Relaxed crystal structures

InGaN2 (I-42d), relaxed in HSE06:
{"group": "I-42d", "cell": {"a": 4.76, "c": 9.365}, "sites": [["In", "4a", 0, 0, 0], ["Ga", "4b", 0, 0, 0.5], ["N", "8d", 0.2846, 0.25, 0.125]]}

GaTaN2 (R3m), relaxed in HSE06:
{"group": "R3m", "cell": {"a": 3.03, "c": 16.546}, "sites": [["Ta", "3a", 0, 0, 0.4074], ["Ga", "3a", 0, 0, 0.8901], ["N", "3a", 0, 0, 0.0008], ["N", "3a", 0, 0, 0.1666]]}

GaTaN2 (P63/mmc), relaxed in HSE06:
{"group": "P6_3/mmc", "cell": {"a": 2.951, "c": 10.488}, "sites": [["Ga", "2a", 0, 0, 0], ["Ta", "2d", "1/3", "2/3", 0.75], ["N", "4f", "1/3", "2/3", 0.1152]]}

ZnGa2HfN4 (I-42m), relaxed in HSE06:
{"group": "I-42m", "cell": {"a": 4.584, "c": 9.456}, "sites": [["Hf", "2a", 0, 0, 0], ["Zn", "2b", 0, 0, 0.5], ["Ga", "4d", 0, 0.5, 0.25], ["N", "8i", 0.2493, 0.2493, 0.1324]]}

InGa3N4 (Pmn21), relaxed in HSE06:
{"group": "Pmn2_1", "cell": {"a": 6.544, "b": 5.662, "c": 5.305}, "sites": [["In", "2a", 0, 0.8361, 0], ["Ga", "2a", 0, 0.1767, 0.5019], ["Ga", "4b", 0.2507, 0.3367, 0.0017], ["N", "2a", 0, 0.8403, 0.4078], ["N", "2a", 0, 0.1933, 0.8702], ["N", "4b", 0.2346, 0.3436, 0.3692]]}

InGa3N4 (P63mc), relaxed in HSE06:
{"group": "P6_3mc", "cell": {"a": 6.546, "c": 5.308}, "sites": [["In", "2b", "1/3", "2/3", 0], ["Ga", "6c", 0.8368, 0.1632, 0.0007], ["N", "2b", "1/3", "2/3", 0.407], ["N", "6c", 0.8429, 0.1571, 0.3683]]}

InGa4N5 (P21), relaxed in HSE06:
{"group": "P2_1", "cell": {"a": 5.633, "b": 5.276, "c": 8.613, "beta": 109.15}, "sites": [["In", "2a", 0.7359, 0, 0.8005], ["Ga", "2a", 0.9266, 0.0022, 0.2066], ["Ga", "2a", 0.1335, 0.0002, 0.5952], ["Ga", "2a", 0.3362, 0.0026, -0.0012], ["Ga", "2a", 0.5336, 0.0019, 0.3987], ["N", "2a", 0.7399, 0.4091, 0.8022], ["N", "2a", 0.9064, 0.3719, 0.2025], ["N", "2a", 0.1366, 0.3739, 0.597], ["N", "2a", 0.3345, 0.371, 0.9838], ["N", "2a", 0.5501, 0.3708, 0.4156]]}

InGa4N5 (Cmc21), relaxed in HSE06:
{"group": "Cmc2_1", "cell": {"a": 16.324, "b": 5.627, "c": 5.264}, "sites": [["In", "4a", 0, 0.3243, 0.503], ["Ga", "8b", 0.1049, 0.1639, -0.0001], ["Ga", "8b", 0.2969, 0.1664, 0.002], ["N", "4a", 0, 0.305, 0.095], ["N", "8b", 0.1097, 0.1583, 0.6303], ["N", "8b", 0.2999, 0.1618, 0.6274]]}
